Relaxed point defects in Ba3MoO6 (P21/c)

Each is one defect in a periodic cell, named by the atoms that it adds and removes. Nearby atoms may have rearranged, and its site needn't be the most stable one. Unless it was free, the lattice is the bulk crystal's, which may come from another functional.

One O vacancy (Ba24Mo8O47), relaxed in HSE06:
79
Lattice="-12.2116 0 -0.0075 -6.0008 6.2838 8.7222 6.0008 6.2838 -8.7222" pbc="T T T"
Ba 3.159 6.181 -6.837
Ba -3.449 5.854 -6.203
O -6.253 6.472 -6.182
O -1.107 7.079 -5.874
O 0.841 5.156 -5.639
O 1.27 7.637 -4.652
O -5.11 4.632 -4.557
Ba -2.74 9.048 -4.649
O -7.852 5.258 -4.451
Mo -0.08 6.305 -4.403
Ba 2.509 3.577 -4.25
Mo -6.203 6.217 -4.307
O -1.463 4.981 -4.117
O -4.628 7.274 -4.134
O -7.258 7.874 -4.046
O -1.009 7.436 -3.179
O 0.954 5.488 -2.97
Ba -5.641 3.111 -2.373
O -6.265 5.851 -2.418
Ba -8.913 6.681 -2.4
Ba -5.957 9.552 -2.247
Ba -0.411 3.4 -2.015
Ba -3.202 6.315 -1.962
Ba -0.385 9.713 -1.98
O -3.076 2.953 -1.921
O -3.169 9.283 -1.909
O -10.175 8.742 -1.479
O -10.187 2.379 -1.315
O -8.345 10.775 -1.169
O -7.675 2.222 -0.595
O -7.707 8.251 -0.437
Ba -11.874 0.225 -0.311
O -9.648 4.756 -0.267
Ba -11.847 6.564 -0.347
O -1.742 4.78 -0.221
O -1.808 11.077 -0.234
O -4.586 4.321 -0.137
O -4.653 10.63 -0.093
Mo -2.986 3.127 -0.007
O -1.421 8.238 0.048
Mo -3.028 9.423 -0.037
Mo -9.13 9.471 -0.003
O -4.22 1.502 0.149
O -1.385 1.971 0.134
Mo -9.136 3.044 0.118
O -4.235 7.759 0.173
Ba -6.277 6.093 0.304
Ba -6.438 12.297 0.282
O -10.541 10.694 0.488
O -9.952 8.199 1.16
O -10.094 2.093 1.317
O -8.077 3.785 1.508
O -8.08 10.201 1.458
Ba -5.632 2.858 1.941
O -2.913 3.331 1.89
Ba -2.75 6.199 1.94
Ba -5.711 9.147 1.863
O -2.924 9.621 1.858
Ba -12.329 9.317 2.189
Ba -9.353 5.946 2.378
O -12.132 6.37 2.387
Ba -12.577 2.956 2.488
O -7.037 7.049 2.858
O -5.068 5.146 3.131
Ba -8.602 8.993 3.977
O -10.98 4.654 4.117
O -4.662 7.613 4.077
O -13.676 5.14 4.242
Mo -12.094 6.244 4.296
Mo -6.016 6.27 4.34
O -10.516 7.336 4.399
O -13.203 7.816 4.428
O -7.363 4.933 4.618
Ba -3.435 3.554 4.722
O -6.983 7.422 5.519
O -4.993 5.524 5.812
O -12.052 6.099 6.198
Ba -14.841 6.705 6.167
Ba -9.244 6.283 6.709

One interstitial He atom (Ba6HeMo2O12), relaxed in r2SCAN with the lattice free:
21
Lattice="6.0362 -0.0108 -0.0292 -0.0102 6.6089 0.2919 -5.9787 0.4237 8.8069" pbc="T T T"
Ba -0.012 6.287 0.331
O 1.855 1.491 0.365
O 3.351 3.237 1.819
Ba 0.009 2.826 1.895
He 1.541 5.063 2.361
Ba 3.083 0.691 2.534
O -0.259 0.281 2.61
O 1.237 2.026 4.064
Ba 3.095 3.84 4.39
Mo 0.083 0.428 4.521
O -1.409 1.742 4.597
O 1.65 6.005 4.755
O -1.096 5.632 5.183
O 0.385 0.799 6.371
Ba -2.92 0.525 6.575
Ba 0.034 3.416 6.661
O -3.271 3.143 6.865
O -1.801 4.918 8.345
O -1.478 2.2 8.639
Mo -2.969 3.513 8.714
O -4.546 4.545 8.773
